Relaxed structures: R-3m Ba3As2O8(0001) on Pm-3m BaSnO3(100)

3 cells of Ba3As2O8(0001) on 5 of BaSnO3(100), with [1-210] along [011]; the film is strained by +1.4% and −2.5% in the plane and +0.6% along its normal. The learned potential PET-MAD placed the film on the substrate, for up to three pairs of terminations. DFT then relaxed up to 6 Å on each side of the interface, with the rest of the substrate held and the rest of the film rigid, and the same atoms of each slab alone.

The interface (18 As, 52 Ba, 147 O and 25 Sn atoms), relaxed in r2SCAN+rVV10:
242
Lattice="4.1233 4.1233 0 -12.3698 8.2465 0 0 0 53.76" pbc="T T F"
O -2.065 2.06 6.756
O 2.059 2.06 6.756
O -6.188 6.183 6.756
O -2.065 6.183 6.756
O -6.188 10.307 6.756
Ba -4.122 4.122 6.88
Ba 0.001 4.122 6.88
Ba -12.368 8.245 6.88
Ba -8.245 8.245 6.88
Ba -4.122 8.245 6.88
Sn -2.063 2.059 8.795
O 0 2.06 8.816
Sn 2.061 2.059 8.795
O -2.061 4.122 8.816
O 2.062 4.122 8.816
O -8.246 6.183 8.816
Sn -6.186 6.183 8.795
O -4.123 6.183 8.816
Sn -2.063 6.183 8.795
O 0 6.183 8.816
O -10.308 8.245 8.816
O -6.184 8.245 8.816
O -2.061 8.245 8.816
O -8.247 10.306 8.816
Sn -6.186 10.306 8.795
O -2.063 2.062 10.865
O 2.061 2.062 10.865
Ba -4.126 4.12 10.894
Ba -0.003 4.12 10.894
Ba 4.121 4.12 10.894
O -6.186 6.185 10.865
O -2.063 6.185 10.865
Ba -8.249 8.244 10.894
Ba -4.126 8.244 10.894
O -6.186 10.309 10.865
Sn -2.062 2.062 12.929
O 0 2.062 12.929
Sn 2.062 2.062 12.929
O -6.185 4.123 12.929
O -2.062 4.123 12.929
O 2.062 4.123 12.929
O -8.247 6.185 12.929
Sn -6.185 6.185 12.929
O -4.123 6.185 12.929
Sn -2.062 6.185 12.929
O 0 6.185 12.929
O -10.308 8.246 12.929
O -6.185 8.246 12.929
O -8.246 10.308 12.929
Sn -6.185 10.308 12.929
Ba 0 0 14.99
O -2.062 2.062 14.99
O 2.062 2.062 14.99
Ba -4.123 4.123 14.99
Ba 0 4.123 14.99
O -6.185 6.185 14.99
O -2.062 6.185 14.99
Ba -8.246 8.246 14.99
Ba -4.123 8.246 14.99
O -6.185 10.308 14.99
Sn -2.062 2.062 17.052
O 0 2.062 17.052
Sn 2.062 2.062 17.052
O -6.185 4.123 17.052
O -2.062 4.123 17.052
O 2.062 4.123 17.052
O -8.247 6.185 17.052
Sn -6.185 6.185 17.052
O -4.123 6.185 17.052
Sn -2.062 6.185 17.052
O 0 6.185 17.052
O -10.308 8.246 17.052
O -6.185 8.246 17.052
O -8.246 10.308 17.052
Sn -6.185 10.308 17.052
Ba 0 0 19.113
O -2.062 2.062 19.113
O 2.062 2.062 19.113
Ba -4.123 4.123 19.113
Ba 0 4.123 19.113
O -6.185 6.185 19.113
O -2.062 6.185 19.113
Ba -8.246 8.246 19.113
Ba -4.123 8.246 19.113
O -6.185 10.308 19.113
O -8.256 6.163 21.122
O -10.333 8.244 21.134
O -6.197 8.23 21.137
Sn -6.203 10.295 21.111
Sn -2.052 2.085 21.201
O -0.006 2.085 21.188
Sn 2.053 2.061 21.186
O -2.042 4.138 21.173
O 2.062 4.143 21.242
Sn -6.194 6.175 21.172
O -4.11 6.178 21.221
Sn -2.039 6.186 21.192
O 0.02 6.204 21.196
O -2.047 8.235 21.188
O -8.267 10.302 21.151
O -6.18 10.301 23.1
O -6.25 6.176 23.221
Ba -8.316 8.191 23.162
Ba -4.126 8.198 23.238
Ba -0.037 0.028 23.284
O -2.053 2.174 23.331
Ba -4.079 4.167 23.281
Ba 0.059 4.158 23.308
O -1.983 6.146 23.298
O -10.339 10.256 23.254
Sn -6.288 10.188 25.041
O -6.064 4.196 25.141
O -6.315 8.194 25.098
O -8.264 10.253 25.076
O -8.386 6.118 25.245
O 0.093 2.212 25.285
O 2.09 4.146 25.283
Sn -6.315 6.208 25.284
O -4.139 6.231 25.27
O -10.322 8.12 25.289
Sn -10.248 10.211 25.337
Sn -1.941 2.1 25.407
Sn -2.026 6.317 25.352
O -2.006 4.243 25.599
O 0.077 6.269 25.561
Ba 0.468 4.074 27.425
Ba -4.165 4.74 27.425
O -6.657 5.806 27.509
O -10.113 10.105 27.512
O -1.411 1.862 27.6
O -2.385 7.071 27.609
Ba -9.386 7.139 27.719
O -4.868 8.438 27.895
O -7.636 8.988 28.082
As -3.236 8.462 28.18
O -7.912 11.704 28.191
As -8.67 10.259 28.501
O -1.863 4.335 28.625
O 0.318 6.546 28.577
As -2.188 2.709 28.878
O -2.943 8.576 29.853
Ba -6.309 7.662 30.009
O 1.025 3.78 30.073
O -9.769 6.621 30.142
O -9.133 9.979 30.109
Ba 0.52 0.901 30.225
O -4.201 5.538 30.154
Ba -1.444 6.246 30.293
O -1.72 2.308 30.421
As 1.218 3.948 31.733
As -4.328 5.352 31.821
As -9.716 6.688 31.812
O -4.774 3.795 32.307
O 2.788 4.319 32.273
O 0.108 5.091 32.338
O -8.158 7.123 32.31
O 0.826 2.439 32.446
O -5.449 6.473 32.389
O -10.838 7.812 32.393
O -5.989 9.252 32.363
O -2.812 5.71 32.502
Ba -1.968 3.034 32.913
Ba -3.342 8.531 32.913
Ba -8.84 9.906 32.913
Ba 0.324 0.74 34.569
Ba -1.05 6.238 34.569
Ba -6.548 7.612 34.569
O 2.373 2.855 35.115
O -3.125 4.229 35.115
O -4.499 9.727 35.115
O -0.307 3.516 35.16
O -5.804 4.891 35.16
O 1.686 5.477 35.155
O -3.812 6.851 35.155
O -9.309 8.225 35.155
O -7.179 10.388 35.16
As 1.239 3.944 35.737
As -4.258 5.318 35.737
As -9.756 6.693 35.737
O 0.311 0.766 37.161
O -1.063 6.263 37.161
O -6.561 7.638 37.161
Ba -1.966 3.035 37.296
Ba -3.34 8.533 37.296
Ba -8.838 9.907 37.296
O 1.254 3.92 37.431
O -4.244 5.294 37.431
O -9.742 6.669 37.431
As 0.325 0.747 38.856
As -1.049 6.245 38.856
As -6.547 7.619 38.856
O -3.626 2.548 39.431
O -1.498 4.714 39.441
O -6.996 6.088 39.441
O -5 8.046 39.431
O -10.498 9.42 39.431
O -8.37 11.586 39.441
O -0.806 1.84 39.474
O -2.18 7.337 39.474
O -7.678 8.712 39.474
Ba 1.239 3.95 40.024
Ba -4.258 5.324 40.024
Ba -9.756 6.699 40.024
Ba -1.967 3.031 41.68
Ba -3.341 8.528 41.68
Ba -8.839 9.903 41.68
O 0.082 5.146 42.226
O -5.415 6.52 42.226
O -10.913 7.894 42.226
O 0.77 2.27 42.266
O -4.728 3.644 42.266
O 2.9 4.432 42.271
O -2.597 5.807 42.271
O -8.095 7.181 42.271
O -6.102 9.142 42.266
As 0.324 0.737 42.825
As -1.05 6.234 42.825
As -6.548 7.609 42.825
O -1.995 3.058 44.242
O -3.369 8.556 44.242
O -8.867 9.93 44.242
Ba 1.25 3.946 44.445
Ba -4.248 5.32 44.445
Ba -9.746 6.694 44.445
O 0.345 0.705 44.516
O -1.029 6.202 44.516
O -6.527 7.577 44.516
As -1.966 3.032 45.938
As -3.34 8.529 45.938
As -8.838 9.904 45.938
O -0.428 3.441 46.522
O -5.925 4.815 46.522
O 1.764 5.612 46.521
O -3.734 6.987 46.521
O -9.232 8.361 46.521
O -7.3 10.313 46.522
O 2.417 2.758 46.566
O -3.08 4.132 46.566
O -4.455 9.63 46.566
Ba 0.351 0.727 46.982
Ba -1.024 6.225 46.982
Ba -6.521 7.599 46.982

The strained slab of R-3m Ba3As2O8(0001) alone (18 As, 27 Ba and 72 O atoms), relaxed in r2SCAN+rVV10:
117
Lattice="4.1233 4.1233 0 -12.3698 8.2465 0 0 0 33.6" pbc="T T F"
Ba 1.206 3.981 7.13
Ba -4.294 5.355 7.13
Ba -9.793 6.728 7.13
O -0.884 1.933 7.488
O -2.257 7.432 7.489
O -7.753 8.808 7.488
O -3.525 2.652 7.57
O -1.575 4.583 7.575
O -7.079 5.957 7.569
O -4.9 8.143 7.575
O -10.397 9.518 7.573
O -8.454 11.455 7.572
As -1.979 3.039 8.143
As -3.354 8.536 8.143
As -8.851 9.91 8.143
O 1.198 3.978 9.591
O -4.298 5.354 9.591
O -9.794 6.731 9.591
Ba 0.289 0.77 9.656
Ba -1.082 6.271 9.656
Ba -6.586 7.64 9.656
O -1.929 2.982 9.835
O -3.298 8.487 9.835
O -8.798 9.858 9.835
As 1.221 3.962 11.283
As -4.276 5.338 11.283
As -9.774 6.711 11.283
O 0.81 2.415 11.836
O -4.686 3.791 11.836
O 2.769 4.375 11.829
O -2.727 5.751 11.829
O -8.226 7.124 11.831
O -6.062 9.287 11.834
O 0.101 5.082 11.864
O -5.396 6.457 11.864
O -10.895 7.831 11.864
Ba -1.974 3.033 12.414
Ba -3.348 8.53 12.414
Ba -8.846 9.905 12.414
Ba 0.318 0.739 14.069
Ba -1.057 6.237 14.069
Ba -6.554 7.611 14.069
O 2.367 2.854 14.616
O -3.131 4.228 14.616
O -4.506 9.726 14.616
O -0.313 3.515 14.661
O -5.811 4.889 14.661
O 1.68 5.476 14.655
O -3.818 6.85 14.655
O -9.316 8.224 14.655
O -7.185 10.387 14.661
As 1.233 3.943 15.237
As -4.265 5.317 15.237
As -9.762 6.692 15.237
O 0.305 0.765 16.662
O -1.07 6.262 16.662
O -6.567 7.637 16.662
Ba -1.972 3.034 16.797
Ba -3.347 8.531 16.797
Ba -8.844 9.906 16.797
O 1.247 3.919 16.932
O -4.25 5.293 16.932
O -9.748 6.668 16.932
As 0.319 0.746 18.356
As -1.056 6.244 18.356
As -6.553 7.618 18.356
O -3.632 2.547 18.931
O -1.505 4.713 18.942
O -7.002 6.087 18.942
O -5.007 8.044 18.931
O -10.504 9.419 18.931
O -8.377 11.585 18.942
O -0.812 1.839 18.975
O -2.187 7.336 18.975
O -7.684 8.711 18.975
Ba 1.233 3.949 19.525
Ba -4.265 5.323 19.525
Ba -9.762 6.698 19.525
Ba -1.973 3.03 21.18
Ba -3.347 8.527 21.18
Ba -8.845 9.902 21.18
O 0.076 5.145 21.726
O -5.422 6.519 21.726
O -10.919 7.893 21.726
O 0.763 2.268 21.766
O -4.734 3.643 21.766
O 2.894 4.431 21.771
O -2.604 5.806 21.771
O -8.101 7.18 21.771
O -6.109 9.141 21.766
As 0.318 0.736 22.325
As -1.057 6.233 22.325
As -6.554 7.608 22.325
O -2.001 3.057 23.743
O -3.375 8.555 23.743
O -8.873 9.929 23.743
Ba 1.243 3.945 23.945
Ba -4.254 5.319 23.945
Ba -9.752 6.693 23.945
O 0.339 0.704 24.017
O -1.035 6.201 24.017
O -6.533 7.576 24.017
As -1.972 3.031 25.439
As -3.347 8.528 25.439
As -8.844 9.903 25.439
O -0.434 3.44 26.022
O -5.932 4.814 26.022
O 1.758 5.611 26.021
O -3.74 6.986 26.021
O -9.238 8.36 26.021
O -7.306 10.312 26.022
O 2.411 2.757 26.067
O -3.087 4.131 26.067
O -4.461 9.629 26.067
Ba 0.344 0.726 26.483
Ba -1.03 6.224 26.483
Ba -6.528 7.598 26.483

The interface (18 As, 52 Ba, 147 O and 25 Sn atoms), relaxed in r2SCAN+rVV10:
242
Lattice="4.1233 4.1233 0 -12.3698 8.2465 0 0 0 53.76" pbc="T T F"
Sn -2.063 2.06 6.703
O -0.001 2.059 6.684
Sn 2.06 2.06 6.703
O -6.182 4.121 6.684
O -2.059 4.122 6.684
O 2.064 4.122 6.684
O -8.248 6.182 6.684
Sn -6.187 6.184 6.703
O -4.124 6.182 6.684
Sn -2.063 6.184 6.703
O -0.001 6.182 6.684
O -10.306 8.245 6.684
O -6.182 8.245 6.684
O -8.248 10.306 6.684
Sn -6.187 10.307 6.703
O -2.062 2.061 8.729
O 2.062 2.061 8.729
Ba -4.125 4.12 8.675
Ba -0.002 4.12 8.675
Ba 4.122 4.12 8.675
O -6.185 6.184 8.729
O -2.062 6.184 8.729
Ba -8.248 8.243 8.675
Ba -4.125 8.243 8.675
O -6.185 10.307 8.729
Sn -2.061 2.06 10.791
O 0.001 2.061 10.785
O -6.183 4.122 10.786
O -2.059 4.122 10.786
O 2.064 4.122 10.786
O -8.246 6.184 10.785
Sn -6.184 6.183 10.791
O -4.123 6.185 10.785
Sn -2.061 6.183 10.791
O 0.001 6.184 10.785
O -10.306 8.245 10.786
O -6.183 8.245 10.786
Sn -10.307 10.306 10.791
O -8.246 10.308 10.785
Sn -6.184 10.306 10.791
Ba 0 0 12.845
O -2.062 2.062 12.845
O 2.062 2.062 12.845
Ba -4.123 4.123 12.845
Ba 0 4.123 12.845
O -6.185 6.185 12.845
O -2.062 6.185 12.845
Ba -8.246 8.246 12.845
Ba -4.123 8.246 12.845
O -6.185 10.308 12.845
Sn -2.062 2.062 14.907
O 0 2.062 14.907
Sn 2.062 2.062 14.907
O -6.185 4.123 14.907
O -2.062 4.123 14.907
O 2.062 4.123 14.907
O -8.247 6.185 14.907
Sn -6.185 6.185 14.907
O -4.123 6.185 14.907
Sn -2.062 6.185 14.907
O 0 6.185 14.907
O -10.308 8.246 14.907
O -6.185 8.246 14.907
O -8.246 10.308 14.907
Sn -6.185 10.308 14.907
Ba 0 0 16.969
O -2.062 2.062 16.969
O 2.062 2.062 16.969
Ba -4.123 4.123 16.969
Ba 0 4.123 16.969
O -6.185 6.185 16.969
O -2.062 6.185 16.969
Ba -8.246 8.246 16.969
Ba -4.123 8.246 16.969
O -6.185 10.308 16.969
Sn -2.062 2.062 19.03
O 0 2.062 19.03
Sn 2.062 2.062 19.03
O -6.185 4.123 19.03
O -2.062 4.123 19.03
O 2.062 4.123 19.03
O -8.247 6.185 19.03
Sn -6.185 6.185 19.03
O -4.123 6.185 19.03
Sn -2.062 6.185 19.03
O 0 6.185 19.03
O -10.308 8.246 19.03
O -6.185 8.246 19.03
O -8.246 10.308 19.03
Sn -6.185 10.308 19.03
O -2.089 2.045 21.084
O 2.06 2.08 21.088
Ba -4.141 4.115 21.068
Ba -0.026 4.093 21.064
O -6.221 6.228 21.094
O -2.032 6.172 21.087
Ba -8.219 8.269 21.082
Ba -4.102 8.275 21.07
O -6.141 10.278 21.097
Ba -8.25 12.356 21.067
O -4.112 6.186 22.974
O -10.341 8.261 22.999
Sn -2.142 1.98 23.141
O 2.02 4.068 23.113
O -0.062 6.104 23.144
O -0.064 2.021 23.163
O -2.136 4.051 23.176
O -6.181 4.155 23.16
Sn -2.109 6.164 23.16
O -8.162 6.315 23.234
Sn -6.104 6.25 23.174
O -6.051 8.33 23.239
Sn -10.307 10.268 23.162
O -8.204 10.293 23.175
Sn -6.117 10.389 23.179
Ba -0.214 3.892 25.051
Ba -4.168 3.971 25.1
Ba 4.027 4.112 25.067
Ba -3.937 8.479 25.107
O -2.205 1.905 25.213
O -5.959 6.247 25.229
O -2.197 6.167 25.172
Ba -7.952 8.443 25.214
O -10.325 10.226 25.172
O -6.115 10.513 25.239
Ba 1.236 5.285 27.732
Ba -4.652 6.351 27.655
Ba -10.14 7.579 27.693
O -8.049 9.738 27.945
O -0.953 3.111 28.001
O -3.567 3.888 28.019
O 3.671 4.131 28.03
O -2.494 8.467 27.977
O -7.432 6.956 28.133
O -5.142 9.041 28.159
O 1.689 2.217 28.317
O -1.521 5.755 28.303
As -2.03 4.215 28.706
As -7.729 5.39 28.709
As -9.102 10.845 28.689
O 1.148 4.999 30.216
O -4.544 6.286 30.181
Ba -1.172 7.456 30.243
O -9.874 7.736 30.197
Ba -6.883 8.62 30.245
Ba 0.028 1.763 30.256
O -2.127 3.936 30.375
O -7.597 5.322 30.39
O -8.794 10.877 30.358
As 1.055 4.985 31.895
As -4.451 6.375 31.864
As -9.954 7.716 31.878
O 0.622 3.432 32.42
O -0.085 6.109 32.431
O -2.891 6.809 32.362
O -5.573 7.501 32.432
O -11.08 8.851 32.426
O -6.264 10.297 32.425
O -1.539 1.272 32.5
O -4.838 4.844 32.489
O -8.418 8.128 32.471
Ba -2.152 4.058 32.998
Ba -7.65 5.433 32.998
Ba -9.024 10.93 32.998
Ba 0.14 1.764 34.654
Ba -1.235 7.262 34.654
Ba -6.732 8.637 34.654
O -2.622 2.378 35.24
O 2.189 3.879 35.2
O -0.491 4.541 35.245
O -3.309 5.254 35.2
O -5.989 5.915 35.245
O -8.807 6.628 35.2
O -3.996 7.875 35.24
O -9.494 9.25 35.24
O -7.363 11.413 35.245
As 1.055 4.968 35.822
As -4.443 6.343 35.822
As -9.94 7.717 35.822
O 0.127 1.79 37.246
O -1.248 7.288 37.246
O -6.746 8.662 37.246
Ba -2.15 4.059 37.381
Ba -7.648 5.434 37.381
Ba -9.022 10.931 37.381
O 1.069 4.944 37.516
O -4.428 6.319 37.516
O -9.926 7.693 37.516
As 0.141 1.771 38.941
As -1.234 7.269 38.941
As -6.731 8.643 38.941
O -0.308 0.241 39.526
O 1.688 2.198 39.516
O -3.81 3.572 39.516
O -1.683 5.738 39.526
O -7.18 7.113 39.526
O -5.184 9.07 39.516
O -0.99 2.864 39.559
O -2.365 8.362 39.559
O -7.862 9.736 39.559
Ba 1.055 4.974 40.109
Ba -4.443 6.349 40.109
Ba -9.94 7.723 40.109
Ba -2.151 4.055 41.764
Ba -7.649 5.43 41.764
Ba -9.023 10.927 41.764
O -0.102 6.17 42.311
O -5.6 7.545 42.311
O -11.098 8.919 42.311
O -1.407 1.334 42.356
O 0.585 3.294 42.35
O -4.912 4.668 42.35
O -2.782 6.831 42.356
O -8.279 8.206 42.356
O -6.287 10.166 42.35
As 0.14 1.761 42.91
As -1.235 7.259 42.91
As -6.732 8.633 42.91
O -2.179 4.082 44.327
O -7.677 5.457 44.327
O -9.051 10.955 44.327
Ba 1.065 4.97 44.53
Ba -4.432 6.344 44.53
Ba -9.93 7.719 44.53
O 0.161 1.729 44.601
O -1.213 7.227 44.601
O -6.711 8.601 44.601
As -2.15 4.056 46.023
As -7.648 5.431 46.023
As -9.022 10.928 46.023
O -2.544 2.514 46.606
O -0.612 4.465 46.607
O -6.11 5.84 46.607
O -3.918 8.011 46.606
O -9.416 9.386 46.606
O -7.484 11.337 46.607
O 2.233 3.782 46.651
O -3.265 5.157 46.651
O -8.762 6.531 46.651
Ba 0.166 1.752 47.067
Ba -1.208 7.249 47.067
Ba -6.706 8.624 47.067
